Relaxed structures: P63/mmc Nb4AlC3(0001) on R-3m Sb(0001)

13 cells of Nb4AlC3(0001) on 7 of Sb(0001), with [52-70] along [41-50]; the film is strained by +1.3% and +1.3% in the plane and −0.9% along its normal. The learned potential PET-MAD placed the film on the substrate, for up to three pairs of terminations. DFT then relaxed up to 6 Å on each side of the interface, with the rest of the substrate held and the rest of the film rigid, and the same atoms of each slab alone.

The interface (13 Al, 39 C, 52 Nb and 56 Sb atoms), relaxed in r2SCAN+rVV10:
160
Lattice="-2.1648 11.2488 0 -8.6593 -7.4992 0 0 0 38.4" pbc="T T F"
Sb -8.659 -7.494 6.753
Sb -6.494 -3.744 6.753
Sb -8.659 0.005 6.753
Sb -4.329 0.005 6.753
Sb -6.494 3.755 6.753
Sb -2.164 3.755 6.753
Sb -4.329 7.504 6.753
Sb -8.656 -2.495 8.255
Sb -4.327 -2.495 8.255
Sb -6.492 1.255 8.255
Sb -2.162 1.255 8.255
Sb -8.656 5.004 8.255
Sb -4.327 5.004 8.255
Sb -2.162 8.754 8.255
Sb -8.654 -4.996 10.575
Sb -6.49 -1.246 10.575
Sb -2.16 -1.246 10.575
Sb -8.654 2.503 10.575
Sb -4.325 2.503 10.575
Sb -6.49 6.253 10.575
Sb -2.16 6.253 10.575
Sb -6.495 -3.75 12.064
Sb -8.659 0 12.064
Sb -4.33 0 12.064
Sb 0 0 12.064
Sb -6.495 3.75 12.064
Sb -2.165 3.75 12.064
Sb -4.33 7.499 12.064
Sb -8.659 -2.5 14.326
Sb -4.33 -2.5 14.326
Sb -6.495 1.25 14.326
Sb -2.165 1.25 14.326
Sb -8.659 5 14.326
Sb -4.33 5 14.326
Sb -2.165 8.749 14.326
Sb -6.515 -1.248 15.823
Sb -8.677 2.475 15.838
Sb -2.146 6.245 15.84
Sb -4.325 2.469 15.897
Sb -6.532 6.247 15.891
Sb -8.699 -5.053 15.986
Sb -2.217 -1.205 15.961
Sb -4.261 0.023 17.922
Sb -2.143 3.695 17.888
Sb -2.169 11.244 17.862
Sb -8.61 -0.014 18.009
Sb -6.419 -3.657 18.136
Sb -6.57 3.803 18.113
Sb -4.287 7.348 18.134
Sb -2.122 1.218 19.43
Sb -8.705 5.087 19.591
Sb -4.186 -2.552 19.684
Sb -8.799 -2.45 19.656
Sb -4.398 4.902 19.705
Sb -2.132 8.498 19.711
Sb -6.638 1.364 19.77
Nb -6.395 4.431 22.047
Nb -4.57 7.031 22.029
Nb -5.567 -3.925 22.06
Nb -3.745 -1.334 22.143
Nb -6.904 -1.031 22.111
Nb -5.071 1.535 22.134
Nb -8.235 1.828 22.129
Nb -3.239 4.148 22.127
Nb -1.388 6.742 22.087
Nb -8.716 -3.622 22.152
Nb -1.907 1.265 22.164
Nb -9.546 4.725 22.167
Nb -2.725 9.625 22.154
C -5.404 -2.11 23.246
C -4.912 3.384 23.235
C -8.047 3.661 23.246
C -3.073 5.98 23.218
C -6.229 6.262 23.196
C -4.404 8.843 23.232
C -7.213 -4.697 23.254
C -8.545 -1.814 23.271
C -0.404 0.211 23.265
C -3.564 0.497 23.27
C -6.736 0.785 23.271
C -9.91 1.051 23.271
C -1.731 3.092 23.255
Nb -3.902 -3.173 24.528
Nb -7.048 -2.884 24.544
Nb -8.402 0.004 24.543
Nb -6.566 2.61 24.543
Nb -1.568 4.913 24.548
Nb -4.738 5.205 24.521
Nb -7.887 5.484 24.534
Nb -2.92 7.78 24.536
Nb -8.896 -5.474 24.563
Nb -2.072 -0.568 24.56
Nb -5.241 -0.281 24.552
Nb -3.405 2.322 24.555
Nb -9.736 2.887 24.562
C -5.557 -3.933 25.876
C -8.727 -3.634 25.884
C -3.737 -1.349 25.881
C -6.896 -1.048 25.883
C -1.902 1.262 25.885
C -5.068 1.549 25.884
C -8.223 1.838 25.884
C -3.241 4.156 25.878
C -6.389 4.437 25.874
C -9.547 4.723 25.885
C -1.407 6.742 25.879
C -4.571 7.025 25.872
C -2.732 9.617 25.884
Nb -7.225 -4.699 27.196
Nb -5.393 -2.103 27.196
Nb -8.557 -1.814 27.196
Nb -0.397 0.205 27.196
Nb -3.562 0.493 27.196
Nb -6.725 0.781 27.196
Nb -9.889 1.07 27.196
Nb -1.73 3.089 27.196
Nb -4.894 3.377 27.196
Nb -8.058 3.666 27.196
Nb -3.062 5.973 27.196
Nb -6.226 6.262 27.196
Nb -4.394 8.858 27.196
C -8.889 -5.468 28.487
C -3.894 -3.161 28.487
C -7.058 -2.873 28.487
C -2.062 -0.565 28.487
C -5.226 -0.277 28.487
C -8.39 0.012 28.487
C -3.394 2.319 28.487
C -6.558 2.608 28.487
C -9.722 2.896 28.487
C -1.562 4.915 28.487
C -4.726 5.203 28.487
C -7.89 5.492 28.487
C -2.895 7.799 28.487
Nb -5.56 -3.93 29.644
Nb -8.724 -3.641 29.644
Nb -3.729 -1.334 29.644
Nb -6.893 -1.045 29.644
Nb -1.897 1.262 29.644
Nb -5.061 1.551 29.644
Nb -8.225 1.839 29.644
Nb -3.229 4.146 29.644
Nb -6.393 4.435 29.644
Nb -9.557 4.723 29.644
Nb -1.397 6.742 29.644
Nb -4.561 7.031 29.644
Nb -2.729 9.627 29.644
Al -7.218 -4.694 31.834
Al -5.386 -2.098 31.834
Al -8.55 -1.809 31.834
Al -0.39 0.21 31.834
Al -3.554 0.498 31.834
Al -6.718 0.786 31.834
Al -9.882 1.075 31.834
Al -1.722 3.094 31.834
Al -4.886 3.382 31.834
Al -8.05 3.671 31.834
Al -3.055 5.978 31.834
Al -6.219 6.267 31.834
Al -4.387 8.862 31.834

The strained slab of P63/mmc Nb4AlC3(0001) alone (13 Al, 39 C and 52 Nb atoms), relaxed in r2SCAN+rVV10:
104
Lattice="-2.1648 11.2488 0 -8.6593 -7.4992 0 0 0 23.04" pbc="T T F"
Nb -5.465 -3.96 6.669
Nb -8.629 -3.672 6.669
Nb -3.633 -1.365 6.669
Nb -6.797 -1.076 6.669
Nb -1.802 1.231 6.669
Nb -4.965 1.52 6.669
Nb -8.129 1.808 6.669
Nb -3.134 4.116 6.669
Nb -6.298 4.404 6.669
Nb -9.462 4.693 6.669
Nb -1.302 6.712 6.669
Nb -4.466 7 6.669
Nb -2.634 9.596 6.669
C -7.13 -4.729 7.777
C -5.298 -2.133 7.777
C -8.462 -1.845 7.777
C -0.302 0.174 7.777
C -3.466 0.463 7.777
C -6.63 0.751 7.777
C -9.794 1.04 7.777
C -1.635 3.059 7.777
C -4.799 3.347 7.777
C -7.963 3.636 7.777
C -2.967 5.943 7.777
C -6.131 6.231 7.777
C -4.299 8.827 7.777
Nb -8.793 -5.497 9.092
Nb -3.797 -3.19 9.092
Nb -6.961 -2.901 9.092
Nb -1.965 -0.594 9.092
Nb -5.129 -0.305 9.092
Nb -8.293 -0.017 9.092
Nb -3.297 2.291 9.092
Nb -6.461 2.579 9.092
Nb -9.625 2.867 9.092
Nb -1.466 4.886 9.092
Nb -4.63 5.175 9.092
Nb -7.793 5.463 9.092
Nb -2.798 7.771 9.092
C -5.465 -3.959 10.425
C -8.629 -3.67 10.425
C -3.633 -1.363 10.425
C -6.797 -1.074 10.425
C -1.801 1.233 10.425
C -4.965 1.521 10.425
C -8.129 1.81 10.425
C -3.134 4.117 10.425
C -6.298 4.406 10.425
C -9.462 4.694 10.425
C -1.302 6.713 10.425
C -4.466 7.002 10.425
C -2.634 9.597 10.425
Nb -7.13 -4.727 11.734
Nb -5.298 -2.131 11.734
Nb -8.462 -1.842 11.734
Nb -0.302 0.177 11.734
Nb -3.466 0.465 11.734
Nb -6.63 0.754 11.734
Nb -9.794 1.042 11.734
Nb -1.635 3.061 11.734
Nb -4.798 3.349 11.734
Nb -7.962 3.638 11.734
Nb -2.967 5.945 11.734
Nb -6.131 6.234 11.734
Nb -4.299 8.83 11.734
C -8.794 -5.496 13.026
C -3.799 -3.189 13.026
C -6.962 -2.9 13.026
C -1.967 -0.593 13.026
C -5.131 -0.305 13.026
C -8.295 -0.016 13.026
C -3.299 2.291 13.026
C -6.463 2.58 13.026
C -9.627 2.868 13.026
C -1.467 4.887 13.026
C -4.631 5.176 13.026
C -7.795 5.464 13.026
C -2.799 7.771 13.026
Nb -5.465 -3.958 14.183
Nb -8.629 -3.669 14.183
Nb -3.633 -1.362 14.183
Nb -6.797 -1.073 14.183
Nb -1.802 1.234 14.183
Nb -4.966 1.523 14.183
Nb -8.13 1.811 14.183
Nb -3.134 4.118 14.183
Nb -6.298 4.407 14.183
Nb -9.462 4.695 14.183
Nb -1.302 6.714 14.183
Nb -4.466 7.003 14.183
Nb -2.634 9.599 14.183
Al -7.123 -4.722 16.373
Al -5.291 -2.126 16.373
Al -8.455 -1.837 16.373
Al -0.295 0.182 16.373
Al -3.459 0.47 16.373
Al -6.623 0.758 16.373
Al -9.787 1.047 16.373
Al -1.627 3.066 16.373
Al -4.791 3.354 16.373
Al -7.955 3.643 16.373
Al -2.959 5.95 16.373
Al -6.123 6.239 16.373
Al -4.292 8.835 16.373

The interface (13 Al, 39 C, 52 Nb and 56 Sb atoms), relaxed in r2SCAN+rVV10:
160
Lattice="-2.1648 11.2488 0 -8.6593 -7.4992 0 0 0 38.4" pbc="T T F"
Sb -8.659 -7.494 6.767
Sb -6.494 -3.744 6.767
Sb -8.659 0.005 6.767
Sb -4.329 0.005 6.767
Sb -6.494 3.755 6.767
Sb -2.164 3.755 6.767
Sb -4.329 7.504 6.767
Sb -8.656 -2.495 8.268
Sb -4.327 -2.495 8.268
Sb -6.492 1.255 8.268
Sb -2.162 1.255 8.268
Sb -8.656 5.004 8.268
Sb -4.327 5.004 8.268
Sb -2.162 8.754 8.268
Sb -8.654 -4.996 10.588
Sb -6.49 -1.246 10.588
Sb -2.16 -1.246 10.588
Sb -8.654 2.503 10.588
Sb -4.325 2.503 10.588
Sb -6.49 6.253 10.588
Sb -2.16 6.253 10.588
Sb -6.495 -3.75 12.078
Sb -8.659 0 12.078
Sb -4.33 0 12.078
Sb 0 0 12.078
Sb -6.495 3.75 12.078
Sb -2.165 3.75 12.078
Sb -4.33 7.499 12.078
Sb -8.659 -2.5 14.34
Sb -4.33 -2.5 14.34
Sb -6.495 1.25 14.34
Sb -2.165 1.25 14.34
Sb -8.659 5 14.34
Sb -4.33 5 14.34
Sb -2.165 8.749 14.34
Sb -8.666 -5.022 15.827
Sb -8.661 2.486 15.847
Sb -2.166 6.247 15.837
Sb -2.177 -1.261 15.855
Sb -6.552 -1.206 15.902
Sb -6.43 6.282 15.901
Sb -4.316 2.49 16.058
Sb -4.335 -0.07 17.939
Sb -0.062 -0.05 18.042
Sb -8.77 0.145 17.985
Sb -6.513 3.729 17.953
Sb -2.138 3.764 17.97
Sb -4.181 7.525 18.015
Sb -6.69 -3.594 19.363
Sb -6.465 1.23 19.397
Sb -2.245 1.294 19.403
Sb -4.343 4.937 19.395
Sb -4.021 -2.703 19.876
Sb -8.838 4.849 19.854
Sb -2.161 9.043 20.026
Sb -9.402 -1.747 20.231
Al -8.275 -6.42 22.147
Al -6.54 -3.726 22.1
Al -2.708 1.383 22.135
Al -6.077 1.653 22.121
Al -4.155 4.416 22.126
Al -4.58 -1.211 22.156
Al -7.79 -0.831 22.185
Al -9.179 2.068 22.182
Al -0.958 3.917 22.192
Al -7.385 4.582 22.174
Al -2.291 6.958 22.158
Al -5.492 7.206 22.156
Al -3.678 9.782 22.179
Nb -8.136 -4.539 24.321
Nb -3.14 -2.228 24.35
Nb -6.302 -1.939 24.303
Nb -1.306 0.369 24.332
Nb -4.471 0.659 24.28
Nb -7.647 0.945 24.33
Nb -2.653 3.249 24.29
Nb -5.812 3.533 24.279
Nb -3.98 6.138 24.31
Nb -7.152 6.42 24.302
Nb -9.472 -1.659 24.361
Nb -8.978 3.826 24.36
Nb -2.147 8.729 24.362
C -6.641 -5.593 25.515
C -4.815 -3.002 25.507
C -7.968 -2.715 25.508
C -2.983 -0.394 25.508
C -6.14 -0.113 25.5
C -9.306 0.17 25.523
C -1.154 2.199 25.508
C -4.318 2.48 25.487
C -7.468 2.771 25.512
C -10.645 3.058 25.53
C -2.492 5.07 25.504
C -5.65 5.361 25.492
C -3.814 7.954 25.52
Nb -8.312 -6.362 26.801
Nb -6.478 -3.766 26.785
Nb -4.65 -1.165 26.79
Nb -7.807 -0.887 26.797
Nb -2.82 1.425 26.784
Nb -5.978 1.714 26.782
Nb -9.142 1.996 26.806
Nb -0.989 4.012 26.795
Nb -4.146 4.306 26.776
Nb -7.302 4.596 26.794
Nb -2.319 6.899 26.803
Nb -5.479 7.187 26.792
Nb -3.65 9.79 26.805
C -8.146 -4.538 28.118
C -3.15 -2.231 28.118
C -6.314 -1.942 28.118
C -9.478 -1.654 28.118
C -1.318 0.365 28.118
C -4.482 0.654 28.118
C -7.646 0.942 28.118
C -2.65 3.25 28.118
C -5.814 3.538 28.118
C -8.978 3.827 28.118
C -3.982 6.134 28.118
C -7.146 6.422 28.118
C -2.151 8.73 28.118
Nb -6.647 -5.592 29.402
Nb -4.815 -2.996 29.402
Nb -7.979 -2.708 29.402
Nb -2.983 -0.4 29.402
Nb -6.147 -0.112 29.402
Nb -9.311 0.176 29.402
Nb -1.151 2.195 29.402
Nb -4.315 2.484 29.402
Nb -7.479 2.772 29.402
Nb -10.643 3.061 29.402
Nb -2.484 5.08 29.402
Nb -5.647 5.368 29.402
Nb -3.816 7.964 29.402
C -8.312 -6.364 30.757
C -6.481 -3.768 30.757
C -4.649 -1.172 30.757
C -7.813 -0.883 30.757
C -2.817 1.424 30.757
C -5.981 1.713 30.757
C -9.145 2.001 30.757
C -0.985 4.02 30.757
C -4.149 4.308 30.757
C -7.313 4.597 30.757
C -2.318 6.904 30.757
C -5.482 7.193 30.757
C -3.65 9.789 30.757
Nb -8.145 -4.537 31.851
Nb -3.149 -2.229 31.851
Nb -6.313 -1.941 31.851
Nb -9.477 -1.652 31.851
Nb -1.317 0.367 31.851
Nb -4.481 0.655 31.851
Nb -7.645 0.943 31.851
Nb -2.649 3.251 31.851
Nb -5.813 3.539 31.851
Nb -8.977 3.828 31.851
Nb -3.982 6.135 31.851
Nb -7.146 6.424 31.851
Nb -2.15 8.731 31.851

The strained slab of P63/mmc Nb4AlC3(0001) alone (13 Al, 39 C and 52 Nb atoms), relaxed in r2SCAN+rVV10:
104
Lattice="-2.1648 11.2488 0 -8.6593 -7.4992 0 0 0 23.04" pbc="T T F"
Al -8.336 -6.311 6.644
Al -6.506 -3.716 6.644
Al -4.673 -1.122 6.644
Al -7.836 -0.833 6.644
Al -2.841 1.478 6.644
Al -6.004 1.765 6.644
Al -9.171 2.051 6.644
Al -1.009 4.068 6.644
Al -4.173 4.356 6.644
Al -7.337 4.647 6.644
Al -2.342 6.958 6.644
Al -5.505 7.245 6.644
Al -3.673 9.837 6.644
Nb -8.169 -4.489 8.846
Nb -3.174 -2.181 8.846
Nb -6.338 -1.893 8.845
Nb -9.502 -1.604 8.845
Nb -1.342 0.415 8.845
Nb -4.506 0.703 8.845
Nb -7.67 0.992 8.845
Nb -2.674 3.299 8.846
Nb -5.838 3.588 8.846
Nb -9.002 3.876 8.845
Nb -4.006 6.183 8.845
Nb -7.17 6.472 8.845
Nb -2.175 8.779 8.846
C -6.673 -5.545 10.033
C -4.841 -2.95 10.034
C -8.005 -2.661 10.033
C -3.009 -0.354 10.033
C -6.173 -0.065 10.033
C -9.337 0.223 10.033
C -1.177 2.242 10.034
C -4.341 2.531 10.034
C -7.505 2.819 10.034
C -10.669 3.108 10.033
C -2.51 5.127 10.033
C -5.674 5.415 10.033
C -3.842 8.011 10.034
Nb -8.342 -6.317 11.319
Nb -6.51 -3.72 11.319
Nb -4.679 -1.124 11.319
Nb -7.843 -0.836 11.319
Nb -2.847 1.471 11.319
Nb -6.011 1.76 11.319
Nb -9.175 2.048 11.319
Nb -1.015 4.068 11.319
Nb -4.179 4.356 11.319
Nb -7.343 4.644 11.319
Nb -2.347 6.951 11.319
Nb -5.511 7.24 11.319
Nb -3.679 9.836 11.319
C -8.174 -4.488 12.641
C -3.178 -2.18 12.641
C -6.342 -1.892 12.641
C -9.506 -1.604 12.641
C -1.347 0.415 12.641
C -4.511 0.704 12.641
C -7.674 0.992 12.641
C -2.679 3.3 12.641
C -5.843 3.588 12.641
C -9.007 3.877 12.641
C -4.011 6.184 12.641
C -7.175 6.472 12.641
C -2.179 8.78 12.641
Nb -6.675 -5.542 13.925
Nb -4.843 -2.946 13.925
Nb -8.007 -2.658 13.925
Nb -3.012 -0.35 13.925
Nb -6.176 -0.062 13.925
Nb -9.34 0.227 13.925
Nb -1.18 2.245 13.925
Nb -4.344 2.534 13.925
Nb -7.508 2.822 13.925
Nb -10.672 3.111 13.925
Nb -2.512 5.13 13.925
Nb -5.676 5.418 13.925
Nb -3.844 8.014 13.925
C -8.341 -6.313 15.28
C -6.509 -3.718 15.28
C -4.677 -1.122 15.28
C -7.841 -0.833 15.28
C -2.846 1.474 15.28
C -6.01 1.763 15.28
C -9.174 2.051 15.28
C -1.014 4.07 15.28
C -4.178 4.358 15.28
C -7.342 4.647 15.28
C -2.346 6.954 15.28
C -5.51 7.243 15.28
C -3.678 9.839 15.28
Nb -8.173 -4.487 16.374
Nb -3.177 -2.179 16.374
Nb -6.341 -1.891 16.374
Nb -9.505 -1.602 16.374
Nb -1.346 0.417 16.374
Nb -4.51 0.705 16.374
Nb -7.674 0.994 16.374
Nb -2.678 3.301 16.374
Nb -5.842 3.589 16.374
Nb -9.006 3.878 16.374
Nb -4.01 6.185 16.374
Nb -7.174 6.474 16.374
Nb -2.178 8.781 16.374
